Relaxed structures from a DFT study of NH2 adsorbed on bare θ-TaN(0001), ending in Ta

They can include metastable forms and reference structures, such as a clean host or a free molecule. Learned potentials proposed many of the starting structures, and made any amorphous part.

A slab (H2N37Ta48), relaxed in r2SCAN+rVV10 with the first 36 atoms held:
87
Lattice="10.1499 0 0 -5.0749 8.79 0 0 0 26" pbc="T T F"
Ta 0 0 5
Ta 5.075 0 5
Ta 2.537 1.465 5
Ta 7.612 1.465 5
Ta 0 2.93 5
Ta 5.075 2.93 5
Ta -2.537 4.395 5
Ta 2.537 4.395 5
Ta 0 5.86 5
Ta 5.075 5.86 5
Ta -2.537 7.325 5
Ta 2.537 7.325 5
N 3.383 0 6.44
N 8.458 0 6.44
N 0.846 1.465 6.44
N 5.921 1.465 6.44
N -1.692 2.93 6.44
N 3.383 2.93 6.44
N 0.846 4.395 6.44
N 5.921 4.395 6.44
N -1.692 5.86 6.44
N 3.383 5.86 6.44
N -4.229 7.325 6.44
N 0.846 7.325 6.44
Ta 0 0 7.88
Ta 5.075 0 7.88
Ta 2.537 1.465 7.88
Ta 7.612 1.465 7.88
Ta 0 2.93 7.88
Ta 5.075 2.93 7.88
Ta -2.537 4.395 7.88
Ta 2.537 4.395 7.88
Ta 0 5.86 7.88
Ta 5.075 5.86 7.88
Ta -2.537 7.325 7.88
Ta 2.537 7.325 7.88
N 8.457 0 9.323
N 0.846 1.464 9.323
N 5.921 1.464 9.326
N 3.383 2.929 9.323
N 8.457 2.928 9.323
N 0.845 4.394 9.324
N 5.92 4.393 9.322
N -1.693 5.858 9.323
N 3.382 5.86 9.323
N 0.845 7.325 9.323
N 5.92 7.324 9.324
N -1.691 8.789 9.323
Ta 0.001 0 10.768
Ta 5.075 0 10.771
Ta 2.54 1.465 10.768
Ta 7.614 1.465 10.773
Ta 0.001 2.929 10.768
Ta 5.075 2.93 10.771
Ta 2.537 4.397 10.767
Ta 7.61 4.392 10.769
Ta -0.002 5.86 10.768
Ta 5.073 5.86 10.768
Ta -2.538 7.323 10.768
Ta 2.535 7.328 10.769
N 0.848 1.463 12.178
N 5.924 1.464 12.209
N -1.687 2.933 12.18
N 3.379 2.933 12.18
N 0.846 4.396 12.181
N 5.915 4.396 12.18
N -1.693 5.858 12.179
N 3.381 5.86 12.178
N 0.841 7.322 12.181
N 5.92 7.322 12.181
N -1.695 8.785 12.181
N 3.388 8.785 12.18
Ta 2.503 1.463 13.64
Ta -0.006 2.932 13.646
Ta 5.042 2.946 13.635
Ta -2.523 4.417 13.639
Ta 2.535 4.388 13.646
Ta 5.077 5.843 13.646
Ta 0.003 5.873 13.648
Ta -2.537 7.328 13.647
Ta 2.555 7.297 13.639
Ta -0.031 8.776 13.636
Ta 5.071 8.781 13.647
Ta 7.659 1.462 13.658
N 6.034 1.439 15.11
H 5.905 0.633 15.746
H 5.927 2.241 15.751

A slab (H2N37Ta48), relaxed in r2SCAN+rVV10 with the first 36 atoms held:
87
Lattice="10.1499 0 0 -5.0749 8.79 0 0 0 26" pbc="T T F"
Ta 0 0 5
Ta 5.075 0 5
Ta 2.537 1.465 5
Ta 7.612 1.465 5
Ta 0 2.93 5
Ta 5.075 2.93 5
Ta -2.537 4.395 5
Ta 2.537 4.395 5
Ta 0 5.86 5
Ta 5.075 5.86 5
Ta -2.537 7.325 5
Ta 2.537 7.325 5
N 3.383 0 6.44
N 8.458 0 6.44
N 0.846 1.465 6.44
N 5.921 1.465 6.44
N -1.692 2.93 6.44
N 3.383 2.93 6.44
N 0.846 4.395 6.44
N 5.921 4.395 6.44
N -1.692 5.86 6.44
N 3.383 5.86 6.44
N -4.229 7.325 6.44
N 0.846 7.325 6.44
Ta 0 0 7.88
Ta 5.075 0 7.88
Ta 2.537 1.465 7.88
Ta 7.612 1.465 7.88
Ta 0 2.93 7.88
Ta 5.075 2.93 7.88
Ta -2.537 4.395 7.88
Ta 2.537 4.395 7.88
Ta 0 5.86 7.88
Ta 5.075 5.86 7.88
Ta -2.537 7.325 7.88
Ta 2.537 7.325 7.88
N 0.845 1.465 9.323
N 5.92 1.463 9.323
N 3.383 2.929 9.324
N 8.457 2.93 9.323
N 0.845 4.395 9.323
N 5.921 4.394 9.323
N -1.692 5.86 9.326
N 3.384 5.859 9.323
N -4.228 7.324 9.323
N 0.845 7.323 9.323
N -1.693 8.788 9.323
N 3.383 8.789 9.324
Ta -0.001 0.001 10.768
Ta 2.536 1.466 10.768
Ta 7.611 1.464 10.768
Ta -0.002 2.933 10.768
Ta 5.075 2.928 10.768
Ta -2.538 4.395 10.771
Ta 2.539 4.395 10.767
Ta 0 5.86 10.771
Ta 5.078 5.859 10.769
Ta -2.538 7.327 10.773
Ta 2.538 7.324 10.768
Ta -0.002 8.787 10.769
N 3.383 0.006 12.18
N 0.843 1.466 12.177
N 5.92 1.462 12.179
N 3.384 2.93 12.181
N 8.456 2.924 12.181
N 0.85 4.393 12.18
N 5.92 4.389 12.181
N -1.694 5.862 12.209
N 3.385 5.858 12.178
N 0.85 7.321 12.18
N 5.914 7.327 12.18
N 3.381 8.788 12.181
Ta 5.087 0.023 13.639
Ta 2.542 1.461 13.646
Ta 7.615 1.467 13.647
Ta 0.015 2.899 13.64
Ta 5.084 2.939 13.648
Ta 2.532 4.389 13.646
Ta 7.616 4.362 13.636
Ta 0.03 5.84 13.635
Ta 5.042 5.861 13.639
Ta 2.521 7.319 13.646
Ta 5.069 8.782 13.647
Ta -2.564 7.364 13.658
N -1.772 5.945 15.11
H -2.408 5.433 15.745
H -1.023 6.25 15.752

A slab (H2N37Ta48), relaxed in r2SCAN+rVV10 with the first 36 atoms held:
87
Lattice="10.1499 0 0 -5.0749 8.79 0 0 0 26" pbc="T T F"
Ta 0 0 5
Ta 5.075 0 5
Ta 2.537 1.465 5
Ta 7.612 1.465 5
Ta 0 2.93 5
Ta 5.075 2.93 5
Ta -2.537 4.395 5
Ta 2.537 4.395 5
Ta 0 5.86 5
Ta 5.075 5.86 5
Ta -2.537 7.325 5
Ta 2.537 7.325 5
N 3.383 0 6.44
N 8.458 0 6.44
N 0.846 1.465 6.44
N 5.921 1.465 6.44
N -1.692 2.93 6.44
N 3.383 2.93 6.44
N 0.846 4.395 6.44
N 5.921 4.395 6.44
N -1.692 5.86 6.44
N 3.383 5.86 6.44
N -4.229 7.325 6.44
N 0.846 7.325 6.44
Ta 0 0 7.88
Ta 5.075 0 7.88
Ta 2.537 1.465 7.88
Ta 7.612 1.465 7.88
Ta 0 2.93 7.88
Ta 5.075 2.93 7.88
Ta -2.537 4.395 7.88
Ta 2.537 4.395 7.88
Ta 0 5.86 7.88
Ta 5.075 5.86 7.88
Ta -2.537 7.325 7.88
Ta 2.537 7.325 7.88
N 3.382 0.001 9.323
N 0.844 1.467 9.324
N 5.921 1.461 9.323
N -1.69 2.929 9.324
N 3.382 2.929 9.321
N 0.843 4.394 9.329
N 5.921 4.394 9.319
N -1.69 5.86 9.325
N 3.382 5.859 9.32
N -4.229 7.327 9.323
N 0.844 7.322 9.323
N 3.382 8.788 9.323
Ta -0.001 0.003 10.769
Ta 2.536 1.469 10.77
Ta 7.612 1.463 10.767
Ta -0.002 2.93 10.779
Ta 5.076 2.927 10.761
Ta -2.537 4.395 10.767
Ta 2.54 4.395 10.768
Ta -0.001 5.859 10.78
Ta 5.076 5.863 10.761
Ta -2.537 7.327 10.768
Ta 2.536 7.321 10.768
Ta -0.001 8.787 10.769
N 3.378 0.006 12.183
N 0.839 1.467 12.189
N 5.923 1.458 12.175
N 3.398 2.921 12.167
N 8.452 2.928 12.184
N 0.85 4.391 12.207
N 5.905 4.394 12.161
N -1.696 5.859 12.188
N 3.398 5.869 12.166
N -4.226 7.33 12.175
N 0.841 7.32 12.189
N 3.378 8.782 12.181
Ta 0.002 0.025 13.649
Ta 2.557 1.449 13.642
Ta 7.598 1.446 13.64
Ta 5.094 2.924 13.635
Ta 7.566 4.388 13.621
Ta 5.095 5.861 13.636
Ta -2.556 7.344 13.64
Ta 2.554 7.336 13.636
Ta 0.001 8.762 13.649
Ta -0.01 2.929 13.672
Ta 2.6 4.395 13.657
Ta -0.006 5.853 13.672
H -1.069 4.446 14.666
N 1.072 4.356 14.929
H 0.994 4.359 15.94

A slab (H2N37Ta48), relaxed in rev-vdW-DF2 with the first 36 atoms held:
87
Lattice="10.1844 0 0 -5.0922 8.8199 0 0 0 26.0884" pbc="T T F"
Ta 0 0 5.017
Ta 5.092 0 5.017
Ta 2.546 1.47 5.017
Ta 7.638 1.47 5.017
Ta 0 2.94 5.017
Ta 5.092 2.94 5.017
Ta -2.546 4.41 5.017
Ta 2.546 4.41 5.017
Ta 0 5.88 5.017
Ta 5.092 5.88 5.017
Ta -2.546 7.35 5.017
Ta 2.546 7.35 5.017
N 3.394 0 6.462
N 8.487 0 6.462
N 0.849 1.47 6.462
N 5.941 1.47 6.462
N -1.698 2.94 6.462
N 3.395 2.94 6.462
N 0.849 4.41 6.462
N 5.941 4.41 6.462
N -1.698 5.88 6.462
N 3.394 5.88 6.462
N -4.243 7.35 6.462
N 0.849 7.35 6.462
Ta 0 0 7.907
Ta 5.092 0 7.907
Ta 2.546 1.47 7.907
Ta 7.638 1.47 7.907
Ta 0 2.94 7.907
Ta 5.092 2.94 7.907
Ta -2.546 4.41 7.907
Ta 2.546 4.41 7.907
Ta 0 5.88 7.907
Ta 5.092 5.88 7.907
Ta -2.546 7.35 7.907
Ta 2.546 7.35 7.907
N 3.394 0 9.354
N 8.488 -0.001 9.355
N 0.848 1.469 9.358
N 5.942 1.469 9.355
N -1.697 2.939 9.354
N 3.394 2.939 9.354
N 0.848 4.409 9.355
N 5.941 4.41 9.356
N -1.698 5.881 9.355
N 3.394 5.878 9.355
N 0.848 7.35 9.356
N -4.244 7.35 9.355
Ta 5.093 0.001 10.804
Ta 2.546 1.47 10.806
Ta 7.642 1.47 10.805
Ta 0 2.94 10.806
Ta 5.094 2.939 10.804
Ta -2.546 4.411 10.804
Ta 2.544 4.407 10.804
Ta -0.002 5.881 10.804
Ta 5.091 5.879 10.805
Ta 2.546 7.348 10.805
Ta -2.548 7.353 10.805
Ta 5.091 8.818 10.808
N 3.397 0.002 12.223
N 0.846 1.465 12.25
N 5.941 1.468 12.222
N -1.697 2.943 12.223
N 3.399 2.94 12.222
N 0.847 4.414 12.222
N 5.943 4.407 12.224
N -1.699 5.879 12.222
N 3.393 5.877 12.22
N 5.942 7.342 12.222
N 0.845 7.35 12.224
N 3.387 8.818 12.222
Ta 5.077 0 13.69
Ta 2.574 1.488 13.678
Ta 7.607 1.467 13.683
Ta 5.085 2.939 13.689
Ta 0.002 2.973 13.678
Ta -2.539 4.397 13.69
Ta 2.561 4.435 13.682
Ta 0.003 5.873 13.689
Ta 5.099 5.879 13.69
Ta -2.533 7.321 13.683
Ta 2.542 7.356 13.69
Ta 5.068 8.778 13.698
N 0.778 1.347 15.159
H 1.544 1.045 15.801
H 0.132 1.857 15.8

A slab (H2N37Ta48), relaxed in vdW-DF2 with the first 36 atoms held:
87
Lattice="10.427 0 0 -5.2135 9.03 0 0 0 26.7098" pbc="T T F"
Ta 0 0 5.136
Ta 5.214 0 5.136
Ta 2.606 1.505 5.136
Ta 7.82 1.505 5.136
Ta 0 3.01 5.136
Ta 5.214 3.01 5.136
Ta -2.606 4.515 5.136
Ta 2.606 4.515 5.136
Ta 0 6.02 5.136
Ta 5.213 6.02 5.136
Ta -2.606 7.525 5.136
Ta 2.606 7.525 5.136
N 3.475 0 6.616
N 8.689 0 6.616
N 0.869 1.505 6.616
N 6.083 1.505 6.616
N -1.738 3.01 6.616
N 3.475 3.01 6.616
N 0.869 4.515 6.616
N 6.083 4.515 6.616
N -1.738 6.02 6.616
N 3.475 6.02 6.616
N -4.345 7.525 6.616
N 0.869 7.525 6.616
Ta 0 0 8.095
Ta 5.214 0 8.095
Ta 2.606 1.505 8.095
Ta 7.82 1.505 8.095
Ta 0 3.01 8.095
Ta 5.214 3.01 8.095
Ta -2.606 4.515 8.095
Ta 2.606 4.515 8.095
Ta 0 6.02 8.095
Ta 5.213 6.02 8.095
Ta -2.606 7.525 8.095
Ta 2.606 7.525 8.095
N 3.474 0 9.577
N 8.69 -0.001 9.578
N 0.868 1.504 9.581
N 6.084 1.504 9.577
N -1.737 3.009 9.577
N 3.475 3.008 9.577
N 0.868 4.513 9.577
N 6.082 4.514 9.578
N -1.739 6.021 9.577
N 3.474 6.018 9.577
N -4.346 7.526 9.578
N 0.868 7.525 9.578
Ta 5.215 0.001 11.062
Ta 2.606 1.504 11.066
Ta 7.825 1.505 11.064
Ta 0 3.009 11.066
Ta 5.216 3.009 11.061
Ta -2.607 4.517 11.062
Ta 2.604 4.511 11.062
Ta -0.002 6.022 11.061
Ta 5.212 6.019 11.063
Ta -2.609 7.53 11.064
Ta 2.607 7.523 11.063
Ta 5.213 9.029 11.069
N 3.481 0.005 12.505
N 0.866 1.501 12.54
N 6.086 1.503 12.502
N -1.736 3.017 12.506
N 3.481 3.006 12.506
N 0.862 4.518 12.506
N 6.084 4.512 12.505
N -1.741 6.022 12.502
N 3.472 6.014 12.502
N 0.866 7.525 12.505
N 6.079 7.518 12.506
N 3.471 9.024 12.506
Ta 5.196 -0.001 14.021
Ta 2.647 1.526 14.013
Ta 7.779 1.502 14.015
Ta 5.204 3.009 14.021
Ta -0.002 3.054 14.013
Ta -2.598 4.499 14.021
Ta 2.625 4.546 14.016
Ta 0.004 6.011 14.021
Ta 5.221 6.019 14.022
Ta -2.589 7.488 14.015
Ta 2.602 7.532 14.022
Ta 5.183 8.977 14.041
N 0.771 1.344 15.556
H 1.526 1.046 16.193
H 0.127 1.841 16.19

A slab (H2N37Ta48), relaxed in RPBE with the first 36 atoms held:
87
Lattice="10.2676 0 0 -5.1338 8.892 0 0 0 26.3016" pbc="T T F"
Ta 0 0 5.058
Ta 5.134 0 5.058
Ta 2.566 1.482 5.058
Ta 7.7 1.482 5.058
Ta 0 2.964 5.058
Ta 5.134 2.964 5.058
Ta -2.566 4.446 5.058
Ta 2.566 4.446 5.058
Ta 0 5.928 5.058
Ta 5.134 5.928 5.058
Ta -2.566 7.41 5.058
Ta 2.566 7.41 5.058
N 3.422 0 6.515
N 8.556 0 6.515
N 0.856 1.482 6.515
N 5.99 1.482 6.515
N -1.712 2.964 6.515
N 3.422 2.964 6.515
N 0.856 4.446 6.515
N 5.99 4.446 6.515
N -1.712 5.928 6.515
N 3.422 5.928 6.515
N -4.278 7.41 6.515
N 0.856 7.41 6.515
Ta 0 0 7.971
Ta 5.134 0 7.971
Ta 2.566 1.482 7.971
Ta 7.7 1.482 7.971
Ta 0 2.964 7.971
Ta 5.134 2.964 7.971
Ta -2.566 4.446 7.971
Ta 2.566 4.446 7.971
Ta 0 5.928 7.971
Ta 5.134 5.928 7.971
Ta -2.566 7.41 7.971
Ta 2.566 7.41 7.971
N 3.421 0 9.431
N 0.855 1.481 9.434
N 5.99 1.481 9.431
N -1.711 2.963 9.431
N 3.422 2.962 9.431
N 0.854 4.444 9.431
N 5.989 4.445 9.432
N -1.712 5.928 9.431
N 3.421 5.926 9.431
N 0.855 7.409 9.432
N 5.988 7.41 9.431
N 3.423 8.891 9.431
Ta 5.135 0.001 10.892
Ta 2.566 1.482 10.895
Ta 7.704 1.482 10.894
Ta 0 2.963 10.895
Ta 5.136 2.963 10.892
Ta -2.567 4.447 10.892
Ta 2.565 4.443 10.892
Ta -0.002 5.929 10.892
Ta 5.132 5.927 10.893
Ta -2.568 7.413 10.894
Ta 2.567 7.408 10.893
Ta 5.133 8.89 10.898
N 3.426 0.002 12.321
N 0.853 1.477 12.35
N 5.99 1.48 12.318
N -1.711 2.968 12.321
N 3.427 2.963 12.32
N 0.853 4.449 12.32
N 5.991 4.443 12.321
N -1.714 5.928 12.318
N 3.42 5.924 12.317
N 0.852 7.41 12.321
N 5.99 7.402 12.32
N 3.415 8.889 12.321
Ta 5.119 0 13.8
Ta 2.597 1.5 13.789
Ta 7.666 1.479 13.793
Ta 0.001 2.999 13.789
Ta 5.125 2.962 13.799
Ta -2.559 4.433 13.8
Ta 2.582 4.472 13.792
Ta 0.003 5.92 13.799
Ta 5.14 5.927 13.8
Ta -2.552 7.378 13.793
Ta 2.562 7.415 13.8
Ta 5.108 8.848 13.815
N 0.772 1.337 15.306
H 1.539 1.041 15.941
H 0.132 1.853 15.941

A slab (H2N37Ta48), relaxed in rev-vdW-DF2 with the first 36 atoms held:
87
Lattice="10.1844 0 0 -5.0922 8.8199 0 0 0 26.0884" pbc="T T F"
Ta 0 0 5.017
Ta 5.092 0 5.017
Ta 2.546 1.47 5.017
Ta 7.638 1.47 5.017
Ta 0 2.94 5.017
Ta 5.092 2.94 5.017
Ta -2.546 4.41 5.017
Ta 2.546 4.41 5.017
Ta 0 5.88 5.017
Ta 5.092 5.88 5.017
Ta -2.546 7.35 5.017
Ta 2.546 7.35 5.017
N 3.394 0 6.462
N 8.487 0 6.462
N 0.849 1.47 6.462
N 5.941 1.47 6.462
N -1.698 2.94 6.462
N 3.395 2.94 6.462
N 0.849 4.41 6.462
N 5.941 4.41 6.462
N -1.698 5.88 6.462
N 3.394 5.88 6.462
N -4.243 7.35 6.462
N 0.849 7.35 6.462
Ta 0 0 7.907
Ta 5.092 0 7.907
Ta 2.546 1.47 7.907
Ta 7.638 1.47 7.907
Ta 0 2.94 7.907
Ta 5.092 2.94 7.907
Ta -2.546 4.41 7.907
Ta 2.546 4.41 7.907
Ta 0 5.88 7.907
Ta 5.092 5.88 7.907
Ta -2.546 7.35 7.907
Ta 2.546 7.35 7.907
N 8.486 0 9.356
N 0.848 1.471 9.355
N 5.939 1.468 9.355
N 3.395 2.939 9.356
N 8.485 2.941 9.354
N 0.849 4.411 9.355
N 5.942 4.409 9.356
N -1.698 5.879 9.36
N 3.397 5.88 9.355
N -4.243 7.349 9.355
N 0.848 7.348 9.355
N -1.7 8.818 9.355
Ta -0.002 0.003 10.802
Ta 2.544 1.47 10.803
Ta 7.636 1.47 10.802
Ta -0.001 2.944 10.803
Ta 5.092 2.939 10.805
Ta 2.55 4.41 10.803
Ta 7.638 4.407 10.81
Ta 0.004 5.879 10.81
Ta 5.096 5.88 10.806
Ta -2.548 7.352 10.81
Ta 2.547 7.35 10.802
Ta -0.003 8.815 10.804
N 3.391 0.006 12.219
N 8.484 0.002 12.221
N 0.844 1.474 12.221
N 5.936 1.459 12.224
N -1.693 2.932 12.219
N 3.39 2.936 12.223
N 0.858 4.405 12.219
N 5.938 4.405 12.229
N -1.692 5.878 12.249
N 3.397 5.883 12.223
N 0.856 7.35 12.218
N 5.932 7.357 12.219
Ta 5.104 0.025 13.678
Ta 2.548 1.469 13.688
Ta 7.645 1.466 13.683
Ta 0.009 2.916 13.678
Ta 5.082 2.926 13.68
Ta -2.527 4.4 13.693
Ta 2.538 4.407 13.688
Ta 0.02 5.876 13.707
Ta 5.053 5.902 13.673
Ta 2.544 7.345 13.689
Ta -2.557 7.372 13.705
Ta 5.086 8.816 13.688
H 5.915 4.398 14.792
N -1.688 5.905 14.954
H -1.7 5.904 15.978

A slab (H2N37Ta48), relaxed in vdW-DF2 with the first 36 atoms held:
87
Lattice="10.427 0 0 -5.2135 9.03 0 0 0 26.7098" pbc="T T F"
Ta 0 0 5.136
Ta 5.214 0 5.136
Ta 2.606 1.505 5.136
Ta 7.82 1.505 5.136
Ta 0 3.01 5.136
Ta 5.214 3.01 5.136
Ta -2.606 4.515 5.136
Ta 2.606 4.515 5.136
Ta 0 6.02 5.136
Ta 5.213 6.02 5.136
Ta -2.606 7.525 5.136
Ta 2.606 7.525 5.136
N 3.475 0 6.616
N 8.689 0 6.616
N 0.869 1.505 6.616
N 6.083 1.505 6.616
N -1.738 3.01 6.616
N 3.475 3.01 6.616
N 0.869 4.515 6.616
N 6.083 4.515 6.616
N -1.738 6.02 6.616
N 3.475 6.02 6.616
N -4.345 7.525 6.616
N 0.869 7.525 6.616
Ta 0 0 8.095
Ta 5.214 0 8.095
Ta 2.606 1.505 8.095
Ta 7.82 1.505 8.095
Ta 0 3.01 8.095
Ta 5.214 3.01 8.095
Ta -2.606 4.515 8.095
Ta 2.606 4.515 8.095
Ta 0 6.02 8.095
Ta 5.213 6.02 8.095
Ta -2.606 7.525 8.095
Ta 2.606 7.525 8.095
N 8.688 0 9.578
N 0.868 1.506 9.577
N 6.08 1.503 9.577
N 3.476 3.009 9.578
N 8.687 3.011 9.577
N 0.869 4.516 9.578
N 6.084 4.514 9.578
N -1.738 6.019 9.583
N 3.478 6.02 9.577
N -4.343 7.524 9.578
N 0.868 7.523 9.578
N -1.74 9.027 9.578
Ta -0.002 0.004 11.06
Ta 2.604 1.505 11.061
Ta 7.817 1.505 11.059
Ta -0.001 3.015 11.061
Ta 5.213 3.008 11.062
Ta 2.612 4.515 11.061
Ta 7.82 4.512 11.068
Ta 0.004 6.019 11.069
Ta 5.219 6.02 11.064
Ta -2.609 7.526 11.07
Ta 2.608 7.526 11.06
Ta -0.004 9.024 11.063
N 3.468 0.006 12.502
N 8.685 0.003 12.503
N 0.863 1.51 12.503
N 6.075 1.494 12.506
N 3.473 3.004 12.506
N 8.691 3.003 12.502
N 0.881 4.512 12.501
N 6.082 4.506 12.511
N -1.733 6.015 12.538
N 3.481 6.025 12.506
N 0.877 7.521 12.502
N 6.072 7.535 12.503
Ta 5.231 0.038 14.011
Ta 2.611 1.504 14.021
Ta 7.83 1.497 14.014
Ta 0.01 2.979 14.008
Ta 5.203 2.997 14.011
Ta -2.585 4.499 14.027
Ta 2.591 4.51 14.02
Ta 0.024 6.014 14.044
Ta 5.161 6.047 14.005
Ta 2.601 7.518 14.022
Ta -2.621 7.555 14.042
Ta 5.207 9.023 14.02
H 6.052 4.511 15.115
N -1.734 6.053 15.299
H -1.748 6.052 16.318

A slab (H2N37Ta48), relaxed in RPBE with the first 36 atoms held:
87
Lattice="10.2676 0 0 -5.1338 8.892 0 0 0 26.3016" pbc="T T F"
Ta 0 0 5.058
Ta 5.134 0 5.058
Ta 2.566 1.482 5.058
Ta 7.7 1.482 5.058
Ta 0 2.964 5.058
Ta 5.134 2.964 5.058
Ta -2.566 4.446 5.058
Ta 2.566 4.446 5.058
Ta 0 5.928 5.058
Ta 5.134 5.928 5.058
Ta -2.566 7.41 5.058
Ta 2.566 7.41 5.058
N 3.422 0 6.515
N 8.556 0 6.515
N 0.856 1.482 6.515
N 5.99 1.482 6.515
N -1.712 2.964 6.515
N 3.422 2.964 6.515
N 0.856 4.446 6.515
N 5.99 4.446 6.515
N -1.712 5.928 6.515
N 3.422 5.928 6.515
N -4.278 7.41 6.515
N 0.856 7.41 6.515
Ta 0 0 7.971
Ta 5.134 0 7.971
Ta 2.566 1.482 7.971
Ta 7.7 1.482 7.971
Ta 0 2.964 7.971
Ta 5.134 2.964 7.971
Ta -2.566 4.446 7.971
Ta 2.566 4.446 7.971
Ta 0 5.928 7.971
Ta 5.134 5.928 7.971
Ta -2.566 7.41 7.971
Ta 2.566 7.41 7.971
N 8.555 0 9.432
N 0.854 1.482 9.431
N 5.987 1.48 9.431
N 3.423 2.963 9.432
N 8.554 2.965 9.431
N 0.856 4.447 9.431
N 5.991 4.445 9.433
N -1.712 5.927 9.437
N 3.424 5.927 9.431
N -4.277 7.409 9.431
N 0.854 7.407 9.431
N -1.714 8.889 9.431
Ta -0.002 0.002 10.89
Ta 2.565 1.482 10.891
Ta 7.698 1.482 10.89
Ta -0.001 2.968 10.891
Ta 5.134 2.963 10.893
Ta 2.57 4.446 10.891
Ta 7.7 4.443 10.899
Ta 0.004 5.927 10.899
Ta 5.138 5.928 10.894
Ta -2.569 7.412 10.899
Ta 2.568 7.41 10.891
Ta -0.003 8.887 10.892
N 3.419 0.007 12.317
N 8.553 0.002 12.318
N 0.85 1.486 12.318
N 5.984 1.471 12.321
N 3.418 2.959 12.32
N 8.56 2.955 12.317
N 0.866 4.44 12.317
N 5.986 4.44 12.327
N -1.707 5.926 12.348
N 3.425 5.931 12.32
N 0.863 7.409 12.316
N 5.98 7.418 12.317
Ta 5.148 0.03 13.787
Ta 2.57 1.482 13.798
Ta 7.708 1.476 13.793
Ta 0.009 2.938 13.787
Ta 5.123 2.95 13.789
Ta -2.546 4.437 13.806
Ta 2.558 4.442 13.797
Ta 0.019 5.922 13.821
Ta 5.091 5.952 13.783
Ta -2.578 7.431 13.819
Ta 2.564 7.404 13.799
Ta 5.127 8.888 13.797
H 5.961 4.434 14.9
N -1.704 5.959 15.076
H -1.716 5.96 16.098
